Relaxed point defects in LaGeBO5 (P31)

Each is one defect in a periodic cell, named by the atoms that it adds and removes. Nearby atoms may have rearranged, and its site needn't be the most stable one. Unless it was free, the lattice is the bulk crystal's, which may come from another functional.

One Ge vacancy (B9Ge8La9O45, net moment 2 μB), relaxed in r2SCAN:
71
Lattice="3.5077 -6.0754 6.8663 -7.0153 0 6.8663 0 0 -20.599" pbc="T T T"
O -0.01 -0.516 -17.64
Ge -2.988 -0.044 -17.167
B -0.363 -0.774 -16.255
O -1.847 -0.897 -16.077
O 0.067 -2.175 -15.943
Ge 1.476 -2.583 -14.926
O 1.095 -3.677 -13.66
O -2.693 -2.321 -13.641
O 3.108 -5.941 -13.018
O -0.217 -0.096 -13.032
B 3.001 -5.519 -11.627
La 1.314 -2.372 -11.479
O 1.571 -5.151 -11.367
O -0.909 -3.181 -11.394
O -4.135 -0.348 -10.831
O -0.065 -0.357 -10.669
O -4.419 -2.909 -9.328
B -0.477 -0.644 -9.284
O -0.305 -5.18 -9.123
La -2.054 -3.488 -9.136
O 0.104 -2.109 -9.093
O -1.838 -0.79 -8.943
O -5.238 -1.108 -7.124
B -2.748 -6.028 -7.026
La 0.737 -5.988 -6.906
O 1.266 -3.681 -6.922
O -2.638 -2.526 -6.884
La -2.768 -0.13 -6.903
O -1.698 -4.991 -6.716
Ge -2.117 -3.625 -5.667
B 2.906 -5.562 -4.831
O 1.525 -5.264 -4.8
La 1.448 -2.687 -4.608
O -3.756 -0.966 -4.648
O -3.327 -4.217 -4.514
O -0.923 -3.169 -4.512
O 0.104 -0.415 -3.826
Ge -2.943 -0.064 -3.424
O -0.628 -5.781 -2.944
B -0.274 -0.739 -2.469
O -4.297 -2.575 -2.405
La -2.168 -3.451 -2.291
O -1.788 -0.866 -2.324
O 0.116 -2.173 -2.181
O -3.274 -5.842 -1.644
Ge -5.528 -2.425 -1.197
B -2.696 -6.037 -0.304
O -1.739 -4.891 -0.102
O -2.474 -2.368 -0.051
O -5.347 -1.079 -0.065
O 1.115 -3.813 -0.026
O 3.183 -6.005 0.75
Ge -2.115 -3.613 1.09
B 3.074 -5.518 2.123
O -3.404 -4.151 2.168
O -3.771 -0.995 2.227
O -0.885 -3.387 2.287
La 1.302 -2.693 2.259
O 1.614 -5.205 2.351
O -4.331 -2.758 4.519
O -0.273 -5.207 4.619
La -2.115 -3.642 4.554
O -3.214 -5.779 5.319
Ge -5.517 -2.537 5.748
B -2.732 -5.963 6.669
La 0.6 -6.053 6.9
O -1.742 -4.85 6.929
O -5.435 -1.206 6.935
Ge -2.115 -3.526 8.037
O -3.36 -4.14 9.139
O -3.181 -5.878 12.196
